Relaxed structures: Fm-3m Cs2ZrCl6(110) on P-62m NaO(10-10)

1 cell of Cs2ZrCl6(110) on 3 of NaO(10-10), with [1-10] along [1-213]; the film is strained by +4.5% and +2.5% in the plane and −1.6% along its normal. The learned potential PET-MAD placed the film on the substrate, for up to three pairs of terminations. DFT then relaxed up to 6 Å on each side of the interface, with the rest of the substrate held and the rest of the film rigid, and the same atoms of each slab alone.

The interface (30 Cl, 10 Cs, 72 Na, 72 O and 5 Zr atoms), relaxed in r2SCAN+rVV10:
189
Lattice="4.4 6.1055 0 -8.8 6.1055 0 0 0 51.84" pbc="T T F"
Na -2.2 4.462 6.589
Na 2.2 4.462 6.589
Na -2.2 10.568 6.589
Na -0.001 2.004 6.834
O -8.051 6.067 6.789
O -5.159 6.072 6.804
O -3.651 6.067 6.789
O -0.759 6.072 6.804
O 0.749 6.067 6.789
O 3.641 6.072 6.804
Na -4.401 8.11 6.834
Na -0.001 8.11 6.834
O -2.965 3.062 8.357
O -1.442 3.068 8.352
O 1.435 3.062 8.357
Na -6.604 6.925 8.436
Na -2.203 6.925 8.436
Na 2.196 6.925 8.436
O -5.842 9.173 8.352
O -2.965 9.168 8.357
O -1.442 9.173 8.352
Na -4.401 4.878 8.518
Na -0.001 4.878 8.518
Na -4.401 10.984 8.518
Na -0.001 2.133 10.02
Na -4.401 8.239 10.02
Na -0.001 8.239 10.02
O -8.033 6.117 10.237
O -5.167 6.115 10.241
O -3.633 6.117 10.237
O -0.767 6.115 10.241
O 0.767 6.117 10.237
O 3.633 6.115 10.241
Na -2.2 4.172 10.381
Na 2.2 4.172 10.381
Na -2.2 10.277 10.381
Na -6.6 7.222 11.803
Na -2.2 7.222 11.803
Na 2.2 7.222 11.803
O -3.628 3.053 11.975
O -0.772 3.053 11.975
O 0.772 3.053 11.975
O -5.172 9.158 11.975
O -3.628 9.158 11.975
O -0.772 9.158 11.975
Na -4.4 5.189 12.151
Na 0 5.189 12.151
Na -4.4 11.295 12.151
Na 0 1.832 13.738
Na -2.2 3.872 13.738
Na 2.2 3.872 13.738
O -7.362 6.106 13.738
O -5.838 6.106 13.738
O -2.962 6.105 13.738
O -1.438 6.105 13.738
O 1.438 6.105 13.738
O 2.962 6.105 13.738
Na -4.4 7.938 13.738
Na 0 7.938 13.738
Na -2.2 9.977 13.738
Na -4.4 5.189 15.324
Na 0 5.189 15.324
Na -4.4 11.295 15.324
O -3.628 3.053 15.5
O -0.772 3.053 15.5
O 0.772 3.053 15.5
O -5.172 9.158 15.5
O -3.628 9.158 15.5
O -0.772 9.158 15.5
Na -6.6 7.222 15.672
Na -2.2 7.222 15.672
Na 2.2 7.222 15.672
Na -2.2 4.17 17.091
Na 2.2 4.17 17.091
Na -2.2 10.275 17.091
O -8.028 6.106 17.263
O -5.172 6.106 17.263
O -3.628 6.106 17.263
O -0.772 6.105 17.263
O 0.772 6.105 17.263
O 3.628 6.105 17.263
Na 0 2.137 17.438
Na -4.4 8.242 17.438
Na 0 8.242 17.438
O -2.962 3.053 19.025
O -1.438 3.053 19.025
O 1.438 3.053 19.025
Na -4.4 4.885 19.025
Na 0 4.885 19.025
Na -6.6 6.925 19.025
Na -2.2 6.924 19.025
Na 2.2 6.924 19.025
O -5.838 9.158 19.025
O -2.962 9.158 19.025
O -1.438 9.158 19.025
Na -4.4 10.991 19.025
Na 0 2.137 20.612
Na -4.4 8.242 20.612
Na 0 8.242 20.612
O -8.028 6.106 20.788
O -5.172 6.106 20.788
O -3.628 6.106 20.788
O -0.772 6.105 20.788
O 0.772 6.105 20.788
O 3.628 6.105 20.788
Na -2.2 4.17 20.96
Na 2.2 4.17 20.96
Na -2.2 10.275 20.96
Na 2.249 7.233 22.337
Na -2.21 7.221 22.377
Na -6.583 7.265 22.403
O -3.656 3.054 22.503
O -5.157 9.199 22.529
O -3.621 9.188 22.512
O -0.757 3.047 22.598
O 0.775 3.054 22.631
O -0.785 9.144 22.554
Na -4.42 5.203 22.727
Na 0.014 5.196 22.794
Na -4.371 11.333 22.774
Na -2.298 3.842 24.14
O 1.533 6.129 24.168
O -2.96 6.097 24.285
O -7.262 6.212 24.344
Na 0.039 7.823 24.252
Na -4.374 8.006 24.279
Na -2.171 10.064 24.308
Na 0.026 1.853 24.423
Na 2.272 4.028 24.421
O -5.75 6.147 24.388
O 3.032 6.204 24.353
O -1.462 5.946 24.534
Na -4.428 5.026 25.91
O -3.583 9.365 25.92
O -3.44 2.965 25.966
Na -2.228 7.585 26.012
O -0.56 9.028 26.02
O -5.093 9.325 26.007
Na -4.304 11.472 26.018
Na 1.884 6.959 26.253
Na -6.135 7.365 26.367
O 0.369 1.613 26.7
O -0.883 2.387 26.714
Na -1.711 4.6 26.794
Cl 1.036 4.573 27.345
Cl -3.471 6.388 27.855
Zr 0.109 2.382 28.576
Cs -0.103 7.914 28.843
Cl -6.764 6.836 28.888
Cs -4.326 9.569 28.922
Cl -1.815 3.816 29.349
Cl 3.085 6.605 29.281
Cl 1.205 3.403 30.617
Cl -5.193 4.307 31.01
Cl -2.736 7.405 31.105
Cs -1.671 4.365 32.748
Cl 0.345 7.543 32.67
Cs -6.023 7.308 32.764
Zr -1.707 8.938 32.769
Cl -3.766 10.323 32.758
Cl -5.055 4.245 34.498
Cl -2.702 7.481 34.498
Cl -0.506 1.377 34.61
Cl 1.55 4.239 34.607
Zr 0.52 2.811 36.348
Cl -1.516 4.234 36.348
Cs 0.545 7.376 36.348
Cl -6.247 7.488 36.349
Cs -3.907 10.454 36.349
Cl -0.502 1.376 38.088
Cl 1.545 4.245 38.087
Cl -5.05 4.239 38.197
Cl -2.706 7.483 38.199
Cs -1.695 4.34 39.948
Cs -6.059 7.388 39.946
Cl 0.344 7.478 39.91
Zr -1.678 8.916 39.933
Cl -3.702 10.352 39.91
Cl -5.071 4.219 41.707
Cl 1.53 4.2 41.75
Cl -2.679 7.506 41.709
Cl -0.488 1.399 41.754
Cs 0.736 7.271 43.411
Cs -4.085 10.552 43.42
Cl -1.495 4.246 43.504
Cl -6.267 7.456 43.499
Zr 0.52 2.802 43.574
Cl -0.535 1.328 45.218
Cl 1.581 4.272 45.216

The strained slab of Fm-3m Cs2ZrCl6(110) alone (30 Cl, 10 Cs and 5 Zr atoms), relaxed in r2SCAN+rVV10:
45
Lattice="4.4 6.1055 0 -8.8 6.1055 0 0 0 32" pbc="T T F"
Cl -0.525 1.362 7.142
Cl 1.597 4.313 7.142
Zr 0.536 2.838 8.775
Cl -1.479 4.283 8.864
Cl -6.251 7.497 8.865
Cs -4.079 10.587 8.947
Cs 0.756 7.307 8.952
Cl -0.475 1.434 10.607
Cl 1.546 4.244 10.605
Cl -5.054 4.255 10.639
Cl -2.671 7.537 10.64
Cs -1.685 4.374 12.407
Cs -6.04 7.422 12.409
Cl 0.362 7.513 12.436
Zr -1.663 8.951 12.415
Cl -3.689 10.387 12.435
Cl -5.039 4.28 14.15
Cl -2.687 7.516 14.151
Cl -0.491 1.413 14.262
Cl 1.565 4.274 14.26
Zr 0.535 2.846 16.001
Cl -1.501 4.269 16
Cs 0.56 7.412 16
Cl -6.232 7.523 16.002
Cs -3.892 10.489 16.002
Cl -0.487 1.411 17.74
Cl 1.561 4.28 17.739
Cl -5.035 4.274 17.849
Cl -2.691 7.518 17.852
Cs -1.679 4.375 19.601
Cs -6.044 7.423 19.598
Cl 0.359 7.513 19.563
Zr -1.662 8.952 19.585
Cl -3.687 10.387 19.563
Cl -0.473 1.434 21.406
Cl 1.545 4.235 21.402
Cl -5.055 4.254 21.36
Cl -2.664 7.541 21.362
Cs 0.751 7.306 23.064
Cs -4.07 10.588 23.073
Zr 0.536 2.837 23.227
Cl -1.48 4.281 23.156
Cl -6.252 7.491 23.152
Cl -0.52 1.364 24.87
Cl 1.596 4.307 24.868
